Relaxed surfaces of Sc7P3 (P63mc)

Miller indices refer to the conventional cell with roughly a = 9.0 Å, c = 5.7 Å. A slab's termination, or an adsorbate's site, needn't be the most stable one. Unless it was free, the lattice is the bulk crystal's, which may come from another functional.

A (10-10) slab (12 P and 28 Sc atoms, net moment 0.7 μB), relaxed in r2SCAN+rVV10:
40
Lattice="5.6477 0 0 0 8.9532 0 0 0 29.3321" pbc="T T F"
Sc 2.748 4.477 7.662
Sc 0.916 1.693 7.894
Sc 0.916 7.26 7.894
P 4.153 2.474 8.512
P 4.153 6.479 8.512
Sc 3.705 0 8.834
Sc 0.005 4.477 9.431
P 1.292 0 9.886
Sc 2.436 2.725 10.506
Sc 2.436 6.228 10.506
Sc 5.263 1.754 11.048
Sc 5.263 7.2 11.048
P 4.123 4.477 11.679
Sc 2.778 0 12.107
Sc 0.948 4.477 12.759
P 1.26 1.914 13.182
P 1.26 7.039 13.182
Sc 3.783 2.825 13.695
Sc 3.783 6.129 13.695
Sc 5.267 0 14.116
Sc 2.443 0 15.216
Sc 0.959 2.825 15.638
Sc 0.959 6.129 15.638
P 4.084 1.914 16.15
P 4.084 7.039 16.15
Sc 3.771 4.477 16.573
Sc 5.602 0 17.226
P 1.299 4.477 17.654
Sc 2.439 1.754 18.284
Sc 2.439 7.2 18.284
Sc 5.26 2.725 18.827
Sc 5.26 6.228 18.827
P 4.115 0 19.446
Sc 2.829 4.477 19.901
Sc 0.881 0 20.498
P 1.329 2.474 20.82
P 1.329 6.479 20.82
Sc 3.74 1.693 21.438
Sc 3.74 7.26 21.438
Sc 5.572 4.477 21.671

A (0001) slab (12 P and 28 Sc atoms, net moment 9.8 μB), relaxed in r2SCAN+rVV10 with the first 20 atoms held:
40
Lattice="8.9532 0 0 -4.4766 7.7537 0 0 0 25.023" pbc="T T F"
Sc 4.477 0.538 10.274
Sc 2.704 3.608 10.274
Sc 6.249 3.608 10.274
Sc 0 5.169 10.641
Sc 0 1.918 11.62
Sc -2.815 6.795 11.62
Sc 2.815 6.795 11.62
P 2.572 1.485 11.925
P 6.381 1.485 11.925
P 4.477 4.784 11.925
Sc -1.773 4.146 13.098
Sc 1.773 4.146 13.098
Sc 0 7.216 13.098
Sc 4.477 2.585 13.465
Sc 1.661 0.959 14.443
Sc 7.292 0.959 14.443
Sc 4.477 5.836 14.443
P 0 2.97 14.749
P -1.905 6.269 14.749
P 1.905 6.269 14.749
Sc -1.619 4.234 7.471
Sc 1.619 4.234 7.471
Sc 0 7.039 7.471
Sc 4.477 2.585 7.92
Sc 1.694 0.978 8.807
Sc 7.259 0.978 8.807
Sc 4.477 5.797 8.807
P 0 2.99 9.155
P -1.888 6.259 9.155
P 1.888 6.259 9.155
Sc 4.477 0.507 15.995
Sc 2.677 3.623 15.995
Sc 6.276 3.623 15.995
Sc 0 5.169 16.132
P 2.427 1.401 17.193
P 6.526 1.401 17.193
Sc 0 1.964 17.195
P 4.477 4.951 17.193
Sc -2.776 6.772 17.195
Sc 2.776 6.772 17.195

A (10-11) slab (18 P and 42 Sc atoms, net moment 11.9 μB), relaxed in r2SCAN+rVV10 with the first 20 atoms held:
60
Lattice="8.9532 0 0 4.4766 9.5925 0 0 0 27.4302" pbc="T T F"
Sc 8.953 0.599 12.015
Sc 2.704 5.178 12.173
Sc 6.249 5.178 12.173
Sc 4.477 2.508 12.29
Sc 8.953 7.337 12.266
P 6.381 7.867 12.258
P 11.525 7.867 12.258
P 1.905 2.338 12.792
P 7.049 2.338 12.792
Sc 8.953 4.133 13.389
Sc 2.815 0.182 13.984
Sc 6.138 0.182 13.984
Sc 4.477 7.884 14.15
P 4.477 5.2 14.2
Sc 7.181 6.406 14.772
Sc 10.726 6.406 14.772
Sc 8.953 1.393 14.931
Sc 2.815 3.395 15.137
Sc 6.138 3.395 15.137
P 8.953 8.329 15.415
Sc 4.477 6.67 7.468
Sc 2.788 1.805 7.584
Sc 6.165 1.805 7.584
Sc 8.953 4.041 7.654
P 2.541 4.435 7.756
P 6.412 4.435 7.756
Sc 8.953 8.622 7.932
P 6.326 8.584 8.236
P 11.581 8.584 8.236
Sc 8.953 0.814 8.834
Sc 7.265 6.369 9.344
Sc 10.642 6.369 9.344
P 4.477 1.825 9.625
Sc 4.477 4.532 9.564
Sc 1.752 3.068 10.182
Sc 7.202 3.068 10.182
Sc 4.477 7.64 10.334
Sc 2.783 0.067 10.555
Sc 6.17 0.067 10.555
P 8.953 5.018 10.881
Sc 8.953 3.934 16.594
P 1.89 1.603 16.837
P 7.063 1.603 16.837
Sc 4.477 5.714 16.798
Sc 6.157 8.481 16.848
Sc 11.749 8.481 16.848
Sc 4.477 1.077 16.918
P 7.068 5.684 17.335
P 10.838 5.684 17.335
Sc 8.953 7.515 17.882
Sc 8.953 1.672 18.634
Sc 2.812 3.511 18.605
Sc 6.141 3.511 18.605
P 4.477 8.712 19.157
Sc 2.591 0.194 19.381
Sc 6.362 0.194 19.381
Sc 8.953 4.976 19.411
Sc 6.096 6.629 19.538
Sc 11.811 6.629 19.538
P 4.477 1.86 19.625

A (10-12) slab (24 P and 56 Sc atoms, net moment 15.2 μB), relaxed in r2SCAN+rVV10 with the first 35 atoms held:
80
Lattice="8.9532 0 0 0 16.5039 0 0 0 25.2442" pbc="T T F"
Sc 2.815 11.42 10.856
Sc 6.138 11.42 10.856
P 2.572 3.766 10.963
P 6.381 3.766 10.963
Sc 4.477 16.007 11.149
Sc 1.773 6.668 11.154
Sc 7.181 6.668 11.154
Sc 1.773 14.414 11.338
Sc 7.181 14.414 11.338
Sc 1.661 1.365 11.512
Sc 7.292 1.365 11.512
Sc 4.477 8.716 11.84
Sc 4.477 5.326 12.033
P 1.905 9.228 11.979
P 7.049 9.228 11.979
Sc 0 11.529 12.389
P 0 16.084 12.487
Sc 4.477 2.267 12.757
P 0 6.128 13.108
Sc 4.477 13.287 13.181
Sc 1.661 4.134 13.509
Sc 7.292 4.134 13.509
P 1.905 12.985 13.616
P 7.049 12.985 13.616
Sc 0 8.721 13.802
Sc 2.704 15.886 13.807
Sc 6.249 15.886 13.807
Sc 2.704 7.129 13.991
Sc 6.249 7.129 13.991
Sc 2.815 10.584 14.165
Sc 6.138 10.584 14.165
Sc 0 1.43 14.494
P 2.572 1.942 14.633
P 6.381 1.942 14.633
Sc 0 14.545 14.687
Sc 4.477 0.052 7.595
P 0 4.228 7.904
Sc 4.477 11.142 7.975
Sc 1.546 2.165 8.384
Sc 7.407 2.165 8.384
P 1.954 11.109 8.381
P 6.999 11.109 8.381
Sc 0 6.762 8.547
Sc 2.824 13.881 8.467
Sc 6.129 13.881 8.467
Sc 2.708 5.114 8.656
Sc 6.245 5.114 8.656
Sc 2.831 8.659 8.902
Sc 6.122 8.659 8.902
Sc 0 15.948 9.197
Sc 0 12.623 9.365
P 2.574 16.442 9.386
P 6.379 16.442 9.386
Sc 4.477 2.357 9.637
P 4.477 6.818 9.857
Sc 0 9.624 9.95
P 4.477 13.426 10.507
Sc 0 4.139 10.588
Sc 4.477 4.204 15.114
P 4.477 8.753 15.229
Sc 0 11.465 15.345
Sc 0 5.994 15.762
P 4.477 15.308 15.767
P 2.484 5.645 16.134
P 6.469 5.645 16.134
Sc 2.78 13.327 16.09
Sc 6.174 13.327 16.09
Sc 4.477 1.345 16.315
Sc 1.832 8.564 16.517
Sc 7.121 8.564 16.517
Sc 1.778 16.317 16.7
Sc 7.175 16.317 16.7
Sc 1.709 3.248 16.784
Sc 7.244 3.248 16.784
P 1.96 11.11 17.046
P 6.993 11.11 17.046
Sc 4.477 6.937 17.092
Sc 4.477 10.533 17.142
P 0 1.496 17.4
Sc 0 13.143 17.618

A (11-20) slab (18 P and 42 Sc atoms, net moment 10.2 μB), relaxed in r2SCAN+rVV10 with the first 20 atoms held:
60
Lattice="5.6477 0 0 0 15.5074 0 0 0 26.6686" pbc="T T F"
Sc 2.454 0.538 11.927
Sc 5.644 2.585 11.927
P 4.105 4.784 11.927
Sc 0.975 5.836 11.927
Sc 3.799 9.672 11.927
P 1.281 10.724 11.927
Sc 2.821 12.923 11.927
Sc 5.277 14.97 11.927
Sc 3.799 6.795 13.588
Sc 0.975 8.713 13.588
Sc 2.454 3.608 13.699
Sc 5.277 11.899 13.699
P 4.105 1.485 13.831
P 1.281 14.022 13.831
P 1.281 6.269 14.499
P 4.105 9.239 14.499
Sc 5.277 4.146 14.631
Sc 2.454 11.362 14.631
Sc 0.975 0.959 14.742
Sc 3.799 14.548 14.742
Sc 2.654 5.17 7.426
Sc 5.478 10.337 7.426
Sc 3.766 1.894 7.477
Sc 5.307 7.175 7.47
Sc 2.483 8.332 7.47
Sc 0.943 13.613 7.477
P 1.362 2.942 7.57
P 4.186 12.565 7.57
Sc 0.944 0.954 9.097
Sc 5.303 4.122 9.148
Sc 2.48 11.385 9.148
Sc 3.768 14.554 9.097
P 1.294 6.271 9.361
P 4.118 9.236 9.361
P 4.121 1.507 10.011
P 1.297 14.001 10.011
Sc 2.469 3.596 10.143
Sc 5.293 11.912 10.143
Sc 3.806 6.786 10.253
Sc 0.982 8.722 10.253
Sc 3.743 1.872 16.393
P 1.285 2.942 16.442
Sc 2.783 5.203 16.433
Sc 5.324 7.157 16.426
Sc 2.5 8.351 16.426
Sc 5.607 10.305 16.433
P 4.109 12.565 16.442
Sc 0.919 13.636 16.393
Sc 5.201 4.016 18.124
Sc 2.377 11.491 18.124
Sc 0.934 0.913 18.185
Sc 3.758 14.594 18.185
P 1.162 6.212 18.561
P 3.986 9.295 18.561
P 4.012 1.611 18.948
P 1.189 13.897 18.948
Sc 2.407 3.683 18.973
Sc 3.804 6.676 18.991
Sc 0.98 8.832 18.991
Sc 5.231 11.825 18.973

A (20-21) slab (24 P and 56 Sc atoms, net moment 12 μB), relaxed in r2SCAN+rVV10 with the first 29 atoms held:
80
Lattice="8.9532 0 0 4.4766 13.7006 0 0 0 27.6472" pbc="T T F"
P 4.477 5.333 11.55
Sc 7.181 6.661 11.688
Sc 10.726 6.661 11.688
P 8.953 8.688 11.653
P 6.381 11.856 12.027
P 11.525 11.856 12.027
Sc 8.953 11.359 12.211
Sc 6.249 9.293 12.843
Sc 11.657 9.293 12.843
Sc 2.815 0.529 13.018
Sc 6.138 0.529 13.018
Sc 2.815 3.943 13.035
Sc 6.138 3.943 13.035
Sc 8.953 1.987 13.508
Sc 4.477 6.814 13.843
Sc 4.477 12.503 13.805
Sc 8.953 4.923 14.219
Sc 8.953 8.712 14.337
P 7.049 6.821 14.373
P 10.858 6.821 14.373
P 4.477 9.989 14.747
P 8.953 13.344 14.849
Sc 7.181 11.317 14.884
Sc 10.726 11.317 14.884
P 1.905 2.812 15.223
P 7.049 2.812 15.223
Sc 4.477 2.315 15.407
Sc 1.773 0.249 16.039
Sc 7.181 0.249 16.039
Sc 8.953 11.719 7.768
Sc 4.476 9.178 7.965
Sc 4.477 13.012 7.992
P 6.327 11.185 8.103
P 11.579 11.185 8.103
P 4.477 0.673 8.37
P 8.953 3.967 8.446
Sc 1.799 1.941 8.465
Sc 7.154 1.941 8.465
Sc 8.953 6.529 8.921
P 2.502 7.241 8.917
P 6.452 7.24 8.917
Sc 2.638 4.706 9.555
Sc 6.315 4.706 9.556
Sc 7.283 9.533 9.813
Sc 10.623 9.533 9.813
Sc 7.268 13.09 9.906
Sc 10.639 13.09 9.906
Sc 4.477 11.002 10.336
Sc 4.477 2.233 10.586
Sc 4.477 7.831 10.608
Sc 8.953 0.296 10.97
P 1.926 2.135 11.14
P 7.027 2.135 11.14
Sc 8.953 4.044 11.111
Sc 6.148 8.604 16.149
Sc 11.759 8.604 16.149
Sc 2.905 5.138 16.306
Sc 6.048 5.138 16.306
Sc 8.953 6.618 16.748
Sc 4.477 11.474 17.032
Sc 8.953 3.438 17.089
Sc 8.953 9.592 17.424
Sc 8.953 13.423 17.493
P 7.07 11.53 17.551
P 10.837 11.53 17.551
P 8.953 0.825 17.953
Sc 2.88 2.466 18.002
Sc 6.073 2.466 18.002
P 7.091 7.642 18.337
P 10.816 7.642 18.337
Sc 4.477 7.254 18.521
P 4.477 4.66 18.673
Sc 1.79 5.204 19.265
Sc 7.164 5.204 19.265
Sc 6.226 13.215 19.338
Sc 11.68 13.215 19.338
Sc 6.148 9.906 19.409
Sc 11.758 9.906 19.409
Sc 8.953 11.362 19.784
Sc 8.953 7.98 20.087

A (11-22) slab (30 P and 70 Sc atoms, net moment 19 μB), relaxed in r2SCAN+rVV10 with the first 40 atoms held:
100
Lattice="10.5857 0 0 0 15.5074 0 0 0 27.0342" pbc="T T F"
P 7.379 1.485 11.305
P 2.086 6.269 11.305
Sc 4.322 8.291 11.281
Sc 9.615 14.97 11.281
Sc 1.152 8.713 11.533
Sc 6.445 14.548 11.533
Sc 9.811 2.585 11.591
Sc 4.518 5.169 11.591
P 6.814 9.239 11.662
P 1.521 14.022 11.662
Sc 2.823 11.362 12.227
Sc 8.116 11.899 12.227
Sc 5.04 1.918 12.419
Sc 10.333 5.836 12.419
Sc 2.035 3.608 12.724
Sc 7.328 4.146 12.724
P 10.496 10.724 12.678
P 5.203 12.537 12.678
Sc 8.928 8.713 13.305
Sc 3.635 14.548 13.305
Sc 0.536 0.538 13.669
Sc 5.829 7.216 13.669
P 3.592 9.239 13.694
P 8.885 14.022 13.694
Sc 7.952 0.959 13.921
Sc 2.659 6.795 13.921
Sc 6.025 10.338 13.98
Sc 0.732 12.923 13.98
P 3.028 1.485 14.05
P 8.321 6.269 14.05
Sc 9.622 3.608 14.615
Sc 4.329 4.146 14.615
Sc 1.254 9.672 14.807
Sc 6.547 13.589 14.807
P 6.71 2.97 15.066
P 1.417 4.784 15.066
Sc 8.835 11.362 15.112
Sc 3.542 11.899 15.112
Sc 5.142 0.959 15.694
Sc 10.435 6.795 15.694
Sc 10.377 11.204 7.525
Sc 5.084 12.057 7.525
P 7.394 10.804 7.932
P 2.101 12.457 7.932
Sc 9.274 3.481 8.136
Sc 3.981 4.273 8.136
Sc 5.97 8.713 8.554
Sc 0.677 14.548 8.554
Sc 8.025 0.603 8.891
Sc 2.732 7.151 8.891
P 0.642 9.175 8.934
P 5.935 14.086 8.934
Sc 4.737 0.892 9.23
Sc 10.03 6.862 9.23
Sc 3.034 10.354 9.215
Sc 8.327 12.907 9.215
P 10.524 1.468 9.279
P 5.231 6.286 9.279
Sc 6.562 3.638 9.773
Sc 1.269 4.116 9.773
Sc 8.796 9.697 9.952
Sc 3.503 13.565 9.952
Sc 5.808 11.371 10.327
Sc 0.515 11.89 10.327
P 3.669 3.001 10.385
P 8.962 4.752 10.385
Sc 2.068 0.973 10.866
Sc 7.36 6.781 10.866
P 10.369 1.511 16.03
P 5.076 6.242 16.03
Sc 7.379 8.276 16.009
Sc 2.086 14.985 16.009
Sc 2.224 2.551 16.294
Sc 7.517 5.203 16.294
Sc 4.2 8.703 16.294
Sc 9.493 14.558 16.294
P 9.81 9.305 16.549
P 4.517 13.957 16.549
Sc 7.998 1.901 17.218
Sc 2.706 5.853 17.218
Sc 5.719 11.415 17.163
Sc 0.426 11.846 17.163
P 2.842 10.656 17.256
P 8.135 12.606 17.256
Sc 5.104 3.653 17.491
Sc 10.397 4.1 17.491
Sc 1.305 8.73 18.148
Sc 6.598 14.531 18.148
P 6.37 9.054 18.311
P 1.077 14.207 18.311
Sc 3.48 0.406 18.43
P 5.807 1.415 18.444
P 0.514 6.339 18.444
Sc 8.773 7.348 18.43
Sc 0.225 1.096 18.56
Sc 5.518 6.658 18.56
Sc 8.562 10.425 18.581
Sc 3.269 12.837 18.581
Sc 4.128 9.711 19.35
Sc 9.42 13.55 19.35

A (21-31) slab (24 P and 56 Sc atoms, net moment 16.2 μB), relaxed in r2SCAN+rVV10 with the first 35 atoms held:
80
Lattice="10.5857 0 0 2.2401 14.2383 0 0 0 24.9656" pbc="T T F"
Sc 4.315 0.693 10.502
Sc 11.122 7.457 10.592
Sc 3.745 13.424 10.744
P 3.697 3.298 10.792
Sc 9.458 10.487 10.775
Sc 2.043 10.046 10.991
Sc 6.609 2.572 11.081
Sc 5.04 5.657 11.069
Sc 7.952 7.439 11.083
Sc 9.811 4.6 11.178
Sc 1.316 2.279 11.532
P 11.898 12.586 11.511
P 3.028 7.261 11.594
Sc 6.648 11.973 11.74
Sc 9.56 13.755 11.754
Sc 5.142 8.926 12.048
P 8.99 2.31 12.313
Sc 2.035 4.992 12.653
P 10.392 8.965 12.701
P 5.308 0.649 13.005
Sc 7.328 4.699 13.103
Sc 3.549 11.464 13.194
Sc 4.518 3.192 13.345
Sc 10.231 0.255 13.376
P 6.71 7.304 13.393
Sc 5.056 14.052 13.592
Sc 9.622 6.578 13.683
Sc 8.053 9.663 13.671
Sc 10.965 11.445 13.684
Sc 2.238 8.606 13.779
P 2.086 2.354 14.112
Sc 4.329 6.286 14.134
P 6.041 11.267 14.195
Sc 7.421 1.741 14.341
Sc 10.333 3.524 14.355
Sc 8.573 11.015 7.628
P 4.308 1.039 7.728
P 1.472 6.931 8.018
Sc 3.444 10.946 8.071
Sc 8.12 3.379 8.185
Sc 11.195 9.331 8.25
P 2.988 13.5 8.205
Sc 6.522 6.607 8.298
Sc 1.92 1.561 8.432
Sc 9.71 6.004 8.411
Sc 5.803 12.917 8.435
Sc 6.698 0.561 8.53
Sc 4.952 3.453 8.469
P 8.711 8.525 8.765
Sc 11.183 12.407 8.895
P 10.631 3.329 8.982
Sc 3.628 7.88 9.082
Sc 6.403 9.705 9.237
Sc 2.145 4.879 9.356
P 8.196 12.575 9.718
Sc 9.618 1.012 9.934
P 7.383 4.97 10.144
P 4.501 10.922 10.517
Sc 8.139 12.936 14.74
P 1.426 6.289 14.945
Sc 5.06 9.003 15.206
P 2.701 12.972 15.229
P 8.389 4.674 15.508
Sc 4.281 1.303 15.821
Sc 10.355 8.653 15.793
Sc 2.727 4.213 16.037
Sc 7.396 7.053 15.969
P 9.759 11.243 16.033
Sc 5.997 3.872 16.232
Sc 10.937 13.766 16.24
Sc 1.086 1.204 16.27
Sc 2.142 10.671 16.336
Sc 4.998 12.454 16.359
P 4.912 6.199 16.659
Sc 7.245 10.407 16.715
P 6.763 1.273 16.795
Sc 10.416 5.601 16.939
Sc 2.801 7.627 16.87
Sc 8.986 2.656 17.121
P 4.484 10.177 17.423

A (11-21) slab (18 P and 42 Sc atoms, net moment 13.3 μB), relaxed in r2SCAN+rVV10 with the first 25 atoms held:
60
Lattice="10.5857 0 0 -0.7731 10.5574 0 0 0 25.6869" pbc="T T F"
Sc 3.635 6.729 10.768
P 7.379 3.576 10.958
P 3.697 1.796 11.22
Sc 6.547 8.452 11.221
Sc 6.609 1.021 11.322
Sc 1.316 0.626 11.686
Sc 9.811 2.963 11.914
Sc 5.04 4.014 12.07
Sc 0.536 5.876 12.051
P 8.99 0.464 12.451
Sc 7.952 5.738 12.522
P 4.534 9.241 12.712
P 3.028 5.439 12.974
Sc 9.458 8.767 12.975
Sc 2.043 8.287 13.076
Sc 2.035 2.979 13.441
Sc 4.518 1.065 13.669
Sc 7.328 2.585 13.805
Sc 5.142 6.941 13.824
P 2.086 0.063 14.205
Sc 6.648 9.971 14.276
P -0.194 6.818 14.466
Sc 10.333 1.137 14.729
P 6.71 5.038 14.728
Sc 9.622 4.263 14.83
P 4.179 0.138 7.679
P -0.285 9.086 7.802
Sc 2.602 8.215 7.93
Sc 8.096 7.807 8.239
Sc 1.797 0.608 8.427
Sc 5.846 10.264 8.44
Sc 8.049 2.539 8.652
Sc 4.861 2.367 8.935
P 5.196 7.787 8.917
P 1.521 6.029 9.375
P 0.016 2.28 9.454
Sc 9.693 5.045 9.521
Sc 6.308 5.461 9.505
Sc 8.788 10.371 9.814
Sc 2.137 3.693 10.215
Sc 0.64 8.37 10.174
Sc 3.443 9.902 10.334
P 8.855 7.324 10.704
Sc 4.314 3.888 15.204
Sc 2.221 6.164 15.39
Sc 8.018 7.294 15.609
Sc 3.494 9.193 15.611
P 1.427 3.654 15.902
Sc 0.348 8.936 16.042
P 8.338 1.815 16.12
Sc 2.684 1.365 16.53
P 5.955 8.79 16.521
Sc 5.929 1.013 16.686
Sc 5.159 6.235 16.907
Sc 7.406 4.036 17.111
Sc 8.253 10.026 17.217
Sc -0.309 5.893 17.306
Sc -0.192 2.608 17.692
P 4.921 3.309 17.693
Sc 2.65 4.419 18.057

A (30-31) slab (30 P and 70 Sc atoms, net moment 21.2 μB), relaxed in r2SCAN+rVV10 with the first 31 atoms held:
100
Lattice="8.9532 0 0 4.4766 18.633 0 0 0 25.9411" pbc="T T F"
Sc 2.704 5.865 11.043
Sc 6.249 5.865 11.043
Sc 4.477 9.192 11.441
Sc 2.815 0.627 12.151
Sc 6.138 0.627 12.151
P 6.381 13.386 12.15
P 11.525 13.386 12.15
P 8.953 10.2 12.326
Sc 8.953 12.927 12.417
Sc 4.477 3.594 12.454
Sc 8.953 5.549 12.616
Sc 7.181 8.209 12.707
Sc 10.726 8.209 12.707
Sc 7.292 15.894 12.72
Sc 10.614 15.894 12.72
P 4.477 6.878 12.8
P 1.905 3.692 12.975
P 7.049 3.692 12.975
Sc 4.477 17.414 12.952
Sc 8.953 1.796 13.149
Sc 2.704 11.001 13.394
Sc 6.249 11.001 13.394
Sc 4.477 14.328 13.791
Sc 2.815 5.763 14.501
Sc 6.138 5.763 14.501
P 6.381 18.521 14.501
P 11.525 18.521 14.501
P 8.953 15.336 14.676
Sc 4.477 8.73 14.804
Sc 8.953 18.063 14.767
Sc 8.953 10.685 14.966
Sc 8.953 2.423 7.61
Sc 7.392 9.325 7.583
Sc 10.514 9.325 7.583
P 4.477 18.455 7.622
P 2.382 3.227 7.657
P 6.571 3.227 7.657
Sc 8.953 12.407 7.851
Sc 1.665 5.711 8.041
Sc 7.289 5.711 8.041
Sc 4.477 13.742 7.978
Sc 6.281 16.473 7.987
Sc 11.626 16.473 7.987
P 8.953 15.233 8.1
Sc 4.477 7.173 8.273
P 6.399 11.924 8.27
P 11.508 11.924 8.27
Sc 2.629 0.799 8.585
Sc 6.324 0.799 8.585
Sc 4.477 10.131 8.598
Sc 4.477 4.004 8.97
P 2.565 8.278 9.781
P 6.389 8.278 9.781
Sc 7.291 14.177 9.812
Sc 10.615 14.177 9.812
P 8.953 5.198 10.026
Sc 8.953 17.138 10.019
Sc 8.953 7.87 10.111
Sc 8.953 0.368 10.243
Sc 1.685 3.1 10.342
Sc 7.268 3.1 10.342
P 4.477 1.693 10.386
Sc 7.299 10.786 10.415
Sc 10.608 10.786 10.415
Sc 4.477 12.258 10.65
P 6.401 17.139 10.596
P 11.505 17.139 10.596
Sc 4.477 15.283 10.716
Sc 7.167 13.366 15.055
Sc 10.74 13.366 15.055
Sc 2.909 2.361 15.167
Sc 6.045 2.361 15.167
P 4.477 12.014 15.182
P 7.042 8.841 15.341
P 10.865 8.841 15.341
Sc 8.953 3.916 15.367
Sc 8.953 6.95 15.55
Sc 6.156 16.2 15.849
Sc 11.751 16.2 15.849
Sc 8.953 0.843 16.214
P 1.851 5.192 16.787
P 7.102 5.192 16.787
Sc 2.794 10.868 16.911
Sc 6.16 10.868 16.911
Sc 4.477 4.804 17.034
Sc 4.477 13.862 17.154
Sc 2.812 0.014 17.331
Sc 6.141 0.014 17.331
Sc 8.953 15.724 17.298
Sc 2.827 7.582 17.451
Sc 6.126 7.582 17.451
P 4.477 17.26 17.537
P 4.477 2.263 17.604
Sc 8.953 9.116 17.611
P 6.98 14.007 17.591
P 10.926 14.007 17.591
Sc 8.953 12.369 17.705
Sc 1.796 2.936 18.082
Sc 7.157 2.936 18.082
Sc 8.953 5.795 18.463

A (21-30) slab (24 P and 56 Sc atoms, net moment 7.3 μB), relaxed in r2SCAN+rVV10 with the first 30 atoms held:
80
Lattice="5.6477 0 0 0 23.688 0 0 0 27.7406" pbc="T T F"
Sc 5.277 0.318 11.585
Sc 3.799 7.832 11.831
Sc 2.454 12.514 11.991
Sc 2.821 21.996 11.972
P 4.105 10.404 12.263
P 1.281 19.836 12.387
Sc 2.454 4.724 12.542
Sc 3.799 18.804 12.586
P 1.281 7.488 12.824
P 4.105 2.664 13.073
Sc 0.975 15.036 13.311
Sc 5.277 5.428 13.355
P 4.105 14.004 13.51
P 1.281 23.436 13.634
Sc 5.644 11.844 13.926
Sc 5.277 21.326 13.906
Sc 0.975 2.32 14.067
Sc 2.454 9.834 14.312
Sc 3.799 0.436 14.429
Sc 0.975 18.176 14.399
Sc 5.277 8.778 14.516
Sc 3.799 16.292 14.761
Sc 2.821 6.768 14.903
Sc 2.454 20.974 14.922
P 4.105 18.864 15.194
P 1.281 4.608 15.318
Sc 3.799 3.576 15.517
Sc 2.454 13.184 15.473
P 1.281 15.948 15.755
P 4.105 11.124 16.004
Sc 0.97 21.698 7.525
P 4.156 20.817 7.752
Sc 5.488 18.621 8.048
Sc 2.433 16.626 8.519
Sc 0.951 1.269 8.582
Sc 5.256 15.54 8.713
Sc 3.753 23.015 8.938
Sc 2.664 13.524 9.031
Sc 2.778 4.002 9.31
P 4.168 1.812 9.385
P 1.342 11.373 9.576
Sc 2.474 19.936 9.568
Sc 3.737 10.347 9.697
P 1.292 22.705 9.898
P 4.123 17.869 10.139
Sc 0.968 6.605 10.363
Sc 5.287 20.662 10.427
P 4.221 5.585 10.743
P 1.287 14.99 10.698
Sc 0.031 3.389 10.945
Sc 5.292 12.837 10.903
Sc 0.961 17.55 11.14
Sc 2.452 1.403 11.363
Sc 0.965 9.72 11.472
Sc 3.788 15.651 11.495
Sc 0.916 23.567 16.217
Sc 5.266 13.893 16.304
P 4.112 22.524 16.47
P 1.229 8.165 16.682
Sc 5.234 6.014 16.799
Sc 0.931 10.741 16.946
Sc 5.591 20.317 16.888
Sc 3.785 8.835 17.313
Sc 2.478 18.37 17.298
Sc 0.957 2.961 17.44
Sc 5.289 17.19 17.401
Sc 2.448 5.812 17.693
Sc 3.766 1.177 17.774
Sc 2.822 15.24 17.9
P 4.052 3.794 18.076
P 1.333 12.998 18.101
Sc 2.369 21.818 18.307
Sc 3.761 12.068 18.423
P 1.201 0.639 18.671
Sc 5.22 22.322 19.083
P 3.975 19.775 19.189
P 1.255 16.907 19.514
Sc 5.607 14.634 19.568
Sc 0.978 19.464 19.703
Sc 3.824 17.281 20.044
